Relaxed structures from a DFT study of these cases:
- N on Si's site with added H near the interface of Al2O3 on Si(001)
- N on Si's site near the interface of Al2O3 on Si(001)

They can include metastable forms and reference structures, such as a clean host or a free molecule. Learned potentials proposed many of the starting structures, and made any amorphous part.

A periodic cell (Al54H5O93Si104, charge -1), relaxed in r2SCAN:
256
Lattice="10.8885 0 0 0 10.8885 0 0.0498 0.3116 31.9149" pbc="T T T"
O 1.438 4.268 0.012
O 4.029 7.116 0.09
Si 0.224 5.321 0.52
Si 5.093 5.941 0.535
Si 5.98 10.446 0.485
Si 8.349 2.592 0.551
Si 7.712 8.782 0.641
Si 10.678 0.452 0.691
Si 2.545 3.216 0.696
Si 3.039 8.282 0.699
Si 6.823 1.357 1.825
Si 1.365 7.007 1.782
Si 6.788 6.991 1.848
Si 9.55 4.185 1.866
Si 9.466 9.716 1.887
Si 1.414 1.571 1.955
Si 4.081 4.373 1.984
Si 4.298 9.695 2.006
Si 5.489 2.864 3.148
Si 2.828 0.176 3.235
Si 8.193 5.607 3.165
Si 0.015 8.337 3.17
Si 8.157 0.159 3.328
Si 10.877 2.876 3.314
Si 2.685 5.715 3.285
Si 5.525 8.284 3.384
Si 6.837 4.231 4.547
Si 4.145 1.555 4.604
Si 1.365 4.295 4.607
Si 9.549 6.979 4.567
Si 1.407 9.689 4.552
Si 9.523 1.521 4.651
Si 4.091 6.973 4.682
Si 6.866 9.658 4.716
Si 10.889 0.133 5.905
Si 2.766 2.958 5.902
Si 5.475 0.176 5.993
Si 8.178 2.906 5.978
Si 5.479 5.569 5.954
Si 10.896 5.629 5.971
Si 8.239 8.298 6.02
Si 2.733 8.353 5.984
Si 1.147 1.772 7.081
Si 4.129 4.229 7.334
Si 9.532 4.274 7.338
Si 6.85 6.919 7.345
Si 1.394 6.972 7.343
Si 4.165 9.633 7.338
Si 6.845 1.527 7.357
Si 9.608 9.676 7.35
H 2.086 0.836 8.04
Si 8.238 0.148 8.691
Si 5.474 2.881 8.697
Si 10.863 2.923 8.691
Si 2.779 5.593 8.683
Si 8.199 5.598 8.712
Si 0.057 8.327 8.709
Si 5.502 8.289 8.691
Si 3.021 10.759 8.97
Si 1.412 4.221 10.03
Si 6.877 9.658 10.042
Si 4.194 1.506 10.105
Si 9.582 1.498 10.089
Si 6.853 4.216 10.069
Si 4.145 6.933 10.073
Si 9.577 6.977 10.055
Si 1.396 9.599 10.163
Si 5.564 0.161 11.404
Si 2.748 2.836 11.38
Si 8.186 2.844 11.44
Si 0.056 5.603 11.37
Si 5.54 5.593 11.437
Si 8.225 8.313 11.437
Si 0.036 0.132 11.473
Si 2.775 8.252 11.461
Si 4.176 4.151 12.692
Si 9.552 4.276 12.707
Si 4.2 9.667 12.686
Si 1.414 1.505 12.81
Si 1.396 6.892 12.813
Si 6.87 1.462 12.868
Si 6.911 6.953 12.852
Si 9.536 9.665 12.858
Si 2.839 5.477 14.026
Si 10.853 2.924 14.059
Si 5.538 8.402 14.114
Si 2.87 10.971 14.064
Si 5.466 2.842 14.169
Si 8.283 5.557 14.224
Si 10.887 8.255 14.173
Si 8.185 11.015 14.304
Si 4.161 6.946 15.27
Si 1.453 4.164 15.378
Si 1.449 9.653 15.372
Si 9.524 1.642 15.545
Si 6.841 4.179 15.537
Si 4.112 1.454 15.562
Si 9.603 6.925 15.693
Si 6.78 9.66 15.73
Si 0.486 0.587 16.43
Si 2.176 2.267 16.584
Si 2.68 8.116 16.619
Si 5.698 5.88 16.654
Si 0.526 5.787 16.761
Si 7.963 2.716 17.048
Si 7.976 8.076 17.044
Si 5.597 0.412 17.097
O 1.583 6.996 17.185
O 6.854 6.879 17.327
O 6.968 1.371 17.522
H 4.9 5.332 17.768
O 3.596 8.712 17.801
H 0.178 0.303 17.863
O 0.43 5.026 18.215
O 2.212 2.348 18.252
O 8.516 8.733 18.419
O 8.279 3.339 18.486
O 5.193 0.368 18.744
Al 1.079 3.619 19.246
Al 1.614 0.845 19.282
O 1.52 10.017 19.3
Al 7.02 0.885 19.409
Al 3.731 8.272 19.46
O 8.783 0.607 19.61
O 2.52 4.671 19.583
O 5.434 7.622 19.604
O 0.347 2.05 19.684
Al 1.171 6.044 19.741
O 5.445 4.69 19.837
O 7.931 5.617 19.865
Al 8.648 9.635 19.94
Al 6.269 6.164 20.019
O 2.257 7.468 20.018
Al 7.621 3.779 20.145
O 10.7 7.201 20.098
O 6.582 2.288 20.329
O 6.91 10.165 20.334
Al 4.437 0.204 20.423
Al 0.865 8.773 20.364
O 2.891 1.044 20.518
Al 9.832 1.606 20.627
Al 3.919 4.425 20.57
O 0.306 4.673 20.586
Al 9.127 6.636 20.705
O 4.285 9.397 20.716
O 10.177 9.624 20.81
Al 6.026 8.709 20.981
O 8.085 8.108 21.098
O 9.072 3.138 21.165
O 4.139 3.034 21.63
O 6.113 6.619 21.782
O 5.224 0.73 21.937
O 10.616 0.933 22.045
O 3.416 5.494 21.999
Al 2.82 1.902 22.065
Al 5.853 2.498 22.072
O 6.932 4.056 22.061
Al 10.441 4.437 22.144
O 1.383 9.211 22.121
O 9.092 5.694 22.235
O 1.53 3.108 22.383
Al 10.648 10.037 22.52
Al 4.658 6.467 22.749
O 6.219 9.136 22.75
O 7.371 1.668 22.917
Al 8.214 8.444 22.896
Al 6.671 10.93 22.913
Al 8.33 3.119 22.974
Al 2.179 4.642 22.969
O 0.726 5.603 23.064
Al 7.227 5.576 23.098
O 10.002 8.305 23.186
O 2.184 0.889 23.343
O 3.985 7.961 23.267
O 8.356 10.218 23.253
O 10.074 3.172 23.448
Al 2.433 8.77 23.417
Al 0.433 1.811 23.511
O 5.295 2.73 23.972
O 5.491 5.57 23.986
Al 10.91 6.99 23.951
O 7.66 7.147 23.962
O 10.752 10.823 24.247
O 7.956 4.349 24.311
Al 4.986 9.178 24.281
O 2.998 4.123 24.419
O 5.739 10.829 24.51
O 1.468 7.843 24.58
Al 4.754 4.206 24.709
O 3.209 9.758 24.733
Al 9.136 10.492 24.84
Al 2.153 0.452 25.099
Al 5.079 1.425 25.099
O 1.045 2.064 25.298
O 10.247 6.167 25.361
Al 8.871 5.066 25.597
Al 7.401 7.68 25.65
O 5.711 8.284 25.646
O 3.451 1.583 25.716
O 8.549 9.055 25.7
Al 2.311 3.178 25.858
O 8.559 0.622 26.183
Al 2.005 8.447 26.202
O 7.715 6.097 26.446
O 1.435 10.229 26.438
O 4.484 4.348 26.486
O 1.845 4.935 26.518
O 5.879 2.03 26.567
O 9.874 4.227 26.812
O 3.47 7.44 26.76
Al 0.283 5.753 26.915
Al 3.378 5.706 27.065
Al 7.358 1.382 27.18
O 0.802 7.53 27.184
Al 5.181 8.111 27.414
Al 8.224 9.759 27.366
O 2.716 2.914 27.745
Al 4.719 2.872 27.679
O 7.25 8.292 27.679
Al 0.405 10.868 27.748
Al 9.675 2.986 28
O 9.933 9.727 27.955
O 7.962 2.662 28.177
Al 7.612 6.593 28.172
O 7.048 10.895 28.211
O 10.607 1.523 28.34
O 5.652 6.549 28.265
O 4.676 9.441 28.353
O 9.44 6.887 28.515
Al 10.642 8.138 28.484
O 0.522 5.233 28.678
O 4.419 1.363 28.764
Al 1.903 4.201 28.922
O 3.31 5.289 28.85
O 1.792 10.949 28.931
Al 2.69 1.551 28.953
O 5.594 3.788 28.953
Al 5.442 10.761 29.112
O 7.958 5.232 29.292
Al 4.997 5.412 29.424
Al 7.276 3.647 29.53
Al 9.812 5.416 29.617
O 9.909 3.527 29.682
O 1.635 2.689 29.909
O 0.564 8.594 29.883
Al 10.833 2.079 30.2
Al 1.396 9.956 30.381
O 5.684 10.921 30.825
O 0.381 0.433 31.036
O 5.522 5.571 31.037
O 7.53 3.166 31.144
O 10.287 6.039 31.155
H 8.179 8.71 31.169
H 3.419 2.909 31.531
O 2.651 9.642 31.466
O 9.769 1.994 31.874

A periodic cell (Al54H5O93Si104, charge +1), relaxed in r2SCAN:
256
Lattice="10.8885 0 0 0 10.8885 0 0.0498 0.3116 31.9149" pbc="T T T"
O 1.459 4.253 0.03
O 4.036 7.104 0.103
Si 8.374 2.587 0.535
Si 0.242 5.302 0.51
Si 5.108 5.93 0.517
Si 6.011 10.44 0.473
Si 7.743 8.771 0.618
Si 10.698 0.445 0.663
Si 2.572 3.195 0.672
Si 3.043 8.266 0.702
Si 6.872 1.345 1.826
Si 1.384 6.968 1.792
Si 6.811 6.984 1.819
Si 1.439 1.556 1.934
Si 9.573 4.173 1.859
Si 9.496 9.702 1.868
Si 4.108 4.348 1.966
Si 4.317 9.696 1.976
Si 5.52 2.847 3.13
Si 8.215 5.602 3.139
Si 2.843 0.162 3.213
Si 0.036 8.32 3.158
Si 8.209 0.144 3.332
Si 0.021 2.864 3.298
Si 2.71 5.666 3.292
Si 5.55 8.29 3.343
Si 6.865 4.227 4.513
Si 9.563 6.964 4.548
Si 1.42 9.68 4.535
Si 4.159 1.545 4.574
Si 1.389 4.253 4.629
Si 4.106 6.988 4.632
Si 9.584 1.505 4.654
Si 6.885 9.65 4.693
Si 0.077 0.131 5.949
Si 2.779 2.872 5.949
Si 8.219 2.906 5.94
Si 5.513 5.608 5.89
Si 5.476 0.16 5.967
Si 0.026 5.617 5.957
Si 2.747 8.339 5.965
Si 8.253 8.293 5.999
Si 4.128 4.296 7.246
Si 1.408 1.511 7.324
Si 6.898 1.49 7.297
Si 9.569 4.249 7.328
Si 6.854 6.935 7.321
Si 1.402 6.962 7.332
Si 4.117 9.675 7.333
Si 9.615 9.671 7.331
Si 5.703 3.104 8.483
Si 8.248 0.14 8.692
Si 0.028 2.859 8.682
Si 2.783 5.592 8.682
Si 8.229 5.609 8.695
Si 0.045 8.309 8.7
Si 5.481 8.298 8.678
Si 2.69 10.964 8.68
H 4.571 2.348 9.304
Si 1.4 4.221 10.022
Si 6.871 9.652 10.024
Si 9.575 1.501 10.09
Si 6.9 4.275 10.105
Si 4.133 6.941 10.066
Si 9.571 6.98 10.059
Si 1.36 9.639 10.113
Si 3.896 1.276 10.259
Si 5.557 0.131 11.409
Si 0.044 5.603 11.373
Si 2.753 8.276 11.43
Si 8.204 8.31 11.443
Si 10.898 0.126 11.489
Si 8.185 2.841 11.453
Si 2.671 2.852 11.462
Si 5.517 5.613 11.451
Si 4.161 4.161 12.708
Si 9.536 4.287 12.722
Si 4.164 9.663 12.7
Si 1.373 6.919 12.795
Si 1.352 1.497 12.865
Si 6.829 1.487 12.864
Si 6.892 6.96 12.866
Si 9.504 9.668 12.867
Si 2.811 5.503 14.02
Si 10.809 2.935 14.097
Si 5.518 8.406 14.128
Si 2.838 10.979 14.085
Si 5.435 2.85 14.191
Si 8.261 5.564 14.239
Si 10.866 8.261 14.179
Si 8.138 11.021 14.297
Si 4.134 6.955 15.275
Si 1.433 4.177 15.382
Si 1.418 9.661 15.387
Si 4.085 1.458 15.579
Si 9.475 1.643 15.551
Si 6.818 4.185 15.55
Si 9.586 6.929 15.699
Si 6.749 9.673 15.741
Si 0.438 0.588 16.439
Si 2.143 2.267 16.592
Si 2.659 8.128 16.633
Si 5.673 5.889 16.661
Si 0.507 5.793 16.774
Si 7.963 8.087 17.044
Si 5.574 0.421 17.122
Si 7.936 2.716 17.065
O 1.558 7.008 17.17
O 6.842 6.889 17.291
O 6.945 1.376 17.524
H 4.878 5.342 17.776
O 3.599 8.711 17.794
H 0.116 0.288 17.86
O 2.2 2.342 18.248
O 0.419 5.021 18.21
O 8.515 8.746 18.401
O 8.277 3.352 18.481
O 5.171 0.364 18.749
Al 1.614 0.846 19.309
Al 1.058 3.623 19.265
O 1.509 10.022 19.267
Al 7.016 0.878 19.435
Al 3.747 8.261 19.458
O 8.778 0.608 19.606
O 2.504 4.667 19.587
O 5.45 7.622 19.58
O 0.336 2.045 19.677
O 5.424 4.701 19.821
Al 1.171 6.046 19.765
O 7.928 5.618 19.861
Al 8.648 9.631 19.943
Al 6.265 6.16 20.03
O 2.259 7.471 19.997
O 10.7 7.205 20.092
Al 7.629 3.781 20.162
O 6.578 2.297 20.322
O 6.905 10.154 20.319
Al 0.868 8.78 20.355
Al 4.429 11.079 20.445
O 2.887 1.04 20.531
Al 9.828 1.599 20.635
Al 3.91 4.427 20.573
O 0.283 4.678 20.582
Al 9.132 6.63 20.71
O 4.288 9.381 20.718
O 10.183 9.633 20.798
Al 6.035 8.692 20.988
O 8.094 8.11 21.091
O 9.073 3.132 21.166
O 4.139 3.034 21.626
O 6.107 6.641 21.775
O 5.235 0.726 21.935
O 10.626 0.931 22.042
O 3.415 5.5 21.997
Al 2.814 1.916 22.071
Al 5.853 2.5 22.074
O 6.933 4.063 22.053
O 1.392 9.214 22.107
Al 10.45 4.434 22.157
O 9.093 5.687 22.237
O 1.528 3.125 22.376
Al 10.653 10.035 22.516
O 6.234 9.138 22.749
Al 4.658 6.47 22.75
O 7.374 1.671 22.909
Al 8.219 8.449 22.896
Al 6.681 10.931 22.92
Al 8.333 3.12 22.978
Al 2.184 4.651 22.978
O 0.73 5.611 23.057
Al 7.234 5.577 23.103
O 10.009 8.306 23.175
O 8.369 10.223 23.25
O 2.183 0.899 23.341
O 3.993 7.966 23.266
Al 2.44 8.775 23.409
Al 0.43 1.8 23.522
O 10.077 3.167 23.453
O 5.299 2.732 23.964
O 5.499 5.571 23.977
Al 10.916 6.997 23.95
O 7.668 7.149 23.96
O 10.763 10.824 24.244
O 7.958 4.349 24.311
Al 4.994 9.18 24.282
O 3.004 4.133 24.427
O 5.753 10.829 24.511
O 1.477 7.848 24.575
Al 4.766 4.208 24.707
O 3.219 9.766 24.721
Al 9.149 10.489 24.839
Al 2.165 0.447 25.092
Al 5.09 1.425 25.091
O 1.049 2.058 25.304
O 10.261 6.164 25.358
Al 8.88 5.067 25.592
Al 7.411 7.682 25.648
O 5.722 8.289 25.648
O 3.462 1.581 25.703
O 8.565 9.052 25.7
Al 2.325 3.164 25.852
O 8.58 0.618 26.187
Al 2.013 8.443 26.198
O 7.729 6.1 26.445
O 1.45 10.224 26.432
O 4.507 4.35 26.484
O 5.892 2.026 26.56
O 1.858 4.915 26.554
O 9.882 4.231 26.811
O 3.482 7.442 26.756
Al 0.29 5.752 26.912
Al 3.402 5.709 27.057
Al 7.37 1.377 27.171
O 0.813 7.526 27.184
Al 5.195 8.114 27.416
Al 8.241 9.756 27.364
O 2.744 2.897 27.729
Al 4.738 2.869 27.672
O 7.262 8.294 27.682
Al 0.417 10.87 27.728
Al 9.682 2.984 27.988
O 9.951 9.729 27.962
O 7.973 2.653 28.175
Al 7.624 6.594 28.17
O 7.063 10.893 28.209
O 10.629 1.528 28.328
O 5.667 6.548 28.263
O 4.687 9.428 28.38
O 9.447 6.892 28.529
Al 10.655 8.136 28.485
O 0.524 5.232 28.682
O 4.44 1.357 28.767
O 3.327 5.285 28.841
Al 2.712 1.545 28.939
Al 1.917 4.2 28.855
O 1.804 10.944 28.925
O 5.61 3.778 28.954
Al 5.463 10.76 29.103
O 7.968 5.23 29.295
Al 5.011 5.402 29.407
Al 7.293 3.641 29.522
Al 9.82 5.414 29.609
O 9.912 3.517 29.682
O 1.659 2.699 29.891
O 0.574 8.574 29.897
Al 10.864 2.079 30.16
Al 1.408 9.944 30.362
O 5.716 10.93 30.825
O 0.395 0.433 31.02
O 5.53 5.559 31.029
O 7.535 3.168 31.152
O 10.29 6.021 31.164
H 8.217 8.705 31.152
H 3.447 2.887 31.515
O 2.624 9.637 31.501
O 9.789 1.992 31.883

A periodic cell (Al54H5O93Si104, charge +1), relaxed in r2SCAN:
256
Lattice="10.8885 0 0 0 10.8885 0 0.0498 0.3116 31.9149" pbc="T T T"
O 1.435 4.242 0.039
O 4.019 7.1 0.101
Si 8.355 2.579 0.522
Si 0.222 5.297 0.509
Si 5.092 5.926 0.512
Si 5.998 10.43 0.471
Si 7.729 8.762 0.622
Si 10.683 0.442 0.657
Si 2.549 3.185 0.677
Si 3.027 8.264 0.697
Si 6.857 1.338 1.822
Si 9.538 4.17 1.846
Si 1.365 6.969 1.783
Si 6.79 6.978 1.822
Si 1.416 1.55 1.941
Si 9.482 9.7 1.866
Si 4.092 4.343 1.96
Si 4.3 9.692 1.976
Si 5.502 2.841 3.123
Si 8.192 5.593 3.143
Si 2.829 0.158 3.216
Si 0.021 8.317 3.156
Si 8.193 0.138 3.331
Si 10.858 2.852 3.284
Si 2.692 5.665 3.28
Si 5.535 8.29 3.344
Si 6.848 4.206 4.517
Si 9.541 6.962 4.544
Si 1.405 9.678 4.533
Si 4.152 1.541 4.575
Si 1.331 4.262 4.587
Si 4.081 6.989 4.628
Si 9.55 1.501 4.669
Si 6.869 9.649 4.695
Si 2.692 2.852 5.886
Si 5.516 5.617 5.881
Si 0.061 0.125 5.95
Si 5.47 0.157 5.983
Si 8.188 2.897 5.972
Si 10.89 5.618 5.956
Si 2.734 8.344 5.968
Si 8.236 8.286 6
Si 3.904 4.446 7.077
Si 1.396 1.495 7.331
Si 6.905 1.456 7.336
Si 9.559 4.241 7.331
Si 6.844 6.93 7.338
Si 1.371 6.982 7.324
Si 4.106 9.675 7.336
Si 9.616 9.65 7.33
H 4.786 3.431 7.901
Si 2.747 0.125 8.697
Si 8.267 0.104 8.701
Si 0.022 2.854 8.683
Si 2.728 5.631 8.705
Si 8.216 5.589 8.701
Si 0.049 8.322 8.715
Si 5.48 8.306 8.684
Si 5.694 2.655 8.935
Si 1.394 4.208 10.032
Si 6.872 9.646 10.045
Si 4.087 1.441 10.099
Si 9.58 1.49 10.094
Si 6.901 4.256 10.125
Si 4.146 6.938 10.071
Si 9.568 6.971 10.057
Si 1.395 9.664 10.099
Si 5.535 0.133 11.403
Si 2.74 2.845 11.405
Si 0.047 5.6 11.376
Si 2.761 8.278 11.428
Si 8.213 8.303 11.449
Si 0.034 0.124 11.486
Si 8.203 2.831 11.475
Si 5.526 5.605 11.464
Si 4.162 4.162 12.711
Si 9.557 4.28 12.732
Si 4.18 9.653 12.7
Si 1.404 1.503 12.823
Si 1.38 6.918 12.791
Si 6.832 1.466 12.86
Si 6.907 6.953 12.871
Si 9.52 9.667 12.862
Si 2.818 5.504 14.021
Si 10.85 2.923 14.079
Si 5.531 8.399 14.127
Si 2.855 10.975 14.074
Si 5.446 2.844 14.183
Si 8.273 5.554 14.243
Si 10.875 8.26 14.177
Si 8.152 11.016 14.295
Si 4.144 6.952 15.276
Si 1.446 4.175 15.383
Si 1.431 9.662 15.379
Si 9.497 1.643 15.536
Si 6.826 4.177 15.547
Si 4.097 1.453 15.572
Si 9.596 6.927 15.697
Si 6.763 9.667 15.737
Si 0.452 0.587 16.433
Si 2.158 2.265 16.589
Si 2.669 8.128 16.628
Si 5.682 5.882 16.658
Si 0.516 5.792 16.771
Si 7.971 8.082 17.041
Si 5.587 0.417 17.113
Si 7.95 2.712 17.056
O 1.567 7.008 17.165
O 6.851 6.882 17.289
O 6.961 1.369 17.515
H 4.89 5.333 17.774
O 3.604 8.712 17.791
H 0.128 0.287 17.853
O 2.21 2.338 18.246
O 0.427 5.02 18.208
O 8.522 8.739 18.4
O 8.288 3.346 18.475
O 5.184 0.363 18.741
Al 1.62 0.841 19.302
Al 1.068 3.619 19.259
O 1.513 10.018 19.265
Al 7.025 0.876 19.425
Al 3.751 8.258 19.453
O 8.786 0.604 19.601
O 2.512 4.664 19.581
O 5.455 7.617 19.577
O 0.345 2.042 19.674
O 5.432 4.696 19.818
Al 1.178 6.042 19.76
O 7.934 5.614 19.855
Al 8.655 9.628 19.938
Al 6.271 6.156 20.024
O 2.265 7.467 19.994
O 10.706 7.2 20.089
Al 7.635 3.777 20.153
O 6.586 2.292 20.316
O 6.912 10.153 20.316
Al 0.872 8.775 20.35
Al 4.438 11.077 20.435
O 2.895 1.034 20.523
Al 9.835 1.596 20.629
Al 3.917 4.422 20.568
O 0.294 4.672 20.58
Al 9.136 6.628 20.703
O 4.295 9.38 20.711
O 10.188 9.627 20.795
Al 6.04 8.691 20.98
O 8.097 8.106 21.086
O 9.078 3.13 21.16
O 4.144 3.029 21.62
O 6.112 6.634 21.77
O 5.239 0.723 21.929
O 10.628 0.927 22.038
O 6.938 4.058 22.048
O 3.419 5.494 21.992
Al 2.823 1.908 22.065
Al 5.859 2.496 22.066
Al 10.451 4.431 22.149
O 1.395 9.208 22.103
O 9.096 5.686 22.231
O 1.535 3.116 22.374
Al 10.658 10.031 22.511
Al 4.662 6.466 22.744
O 6.237 9.133 22.743
O 7.377 1.667 22.906
Al 8.222 8.444 22.89
Al 6.684 10.927 22.913
Al 8.337 3.116 22.972
Al 2.187 4.646 22.971
O 0.733 5.605 23.053
Al 7.236 5.573 23.096
O 10.012 8.302 23.171
O 8.372 10.218 23.247
O 2.187 0.89 23.334
O 3.996 7.962 23.259
O 10.081 3.165 23.446
Al 2.443 8.768 23.405
Al 0.436 1.801 23.512
Al 10.918 6.992 23.943
O 5.3 2.729 23.958
O 5.502 5.567 23.973
O 7.671 7.144 23.954
O 10.769 10.816 24.24
O 7.961 4.345 24.305
Al 4.996 9.175 24.275
O 3.004 4.134 24.425
O 5.753 10.824 24.504
O 1.479 7.84 24.57
Al 4.767 4.205 24.701
O 3.219 9.757 24.719
Al 9.153 10.482 24.834
Al 2.163 0.44 25.084
Al 5.088 1.42 25.082
O 1.049 2.053 25.296
O 10.263 6.161 25.353
Al 8.88 5.065 25.586
Al 7.412 7.678 25.641
O 5.724 8.285 25.642
O 3.461 1.574 25.694
O 8.568 9.045 25.697
Al 2.327 3.157 25.843
O 8.58 0.61 26.183
Al 2.016 8.441 26.191
O 7.729 6.097 26.44
O 1.45 10.221 26.428
O 4.509 4.346 26.478
O 5.889 2.018 26.554
O 1.858 4.906 26.561
O 3.483 7.438 26.748
O 9.882 4.229 26.805
Al 0.289 5.751 26.908
Al 3.406 5.705 27.05
Al 7.368 1.37 27.163
O 0.814 7.524 27.18
Al 5.196 8.111 27.409
Al 8.241 9.752 27.358
O 2.747 2.888 27.72
Al 4.738 2.864 27.665
O 7.26 8.292 27.678
Al 0.415 10.867 27.721
Al 9.679 2.981 27.979
O 9.951 9.726 27.959
O 7.97 2.651 28.161
Al 7.622 6.592 28.164
O 7.062 10.89 28.206
O 10.627 1.526 28.319
O 5.665 6.544 28.257
O 4.685 9.424 28.372
O 9.444 6.89 28.523
Al 10.655 8.133 28.48
O 0.519 5.231 28.679
O 4.44 1.353 28.765
Al 1.914 4.198 28.83
O 3.326 5.281 28.833
Al 2.711 1.542 28.933
O 5.607 3.775 28.947
O 1.8 10.944 28.922
Al 5.461 10.755 29.098
O 7.963 5.227 29.29
Al 5.008 5.398 29.401
Al 7.29 3.636 29.509
Al 9.815 5.411 29.602
O 9.904 3.513 29.675
O 1.655 2.701 29.877
O 0.569 8.572 29.896
Al 10.863 2.079 30.15
Al 1.401 9.944 30.357
O 5.707 10.917 30.823
O 0.388 0.434 31.015
O 5.521 5.558 31.025
O 7.518 3.151 31.137
O 10.277 6.018 31.16
H 8.202 8.692 31.156
H 3.419 2.867 31.523
O 2.616 9.639 31.498
O 9.776 1.989 31.879
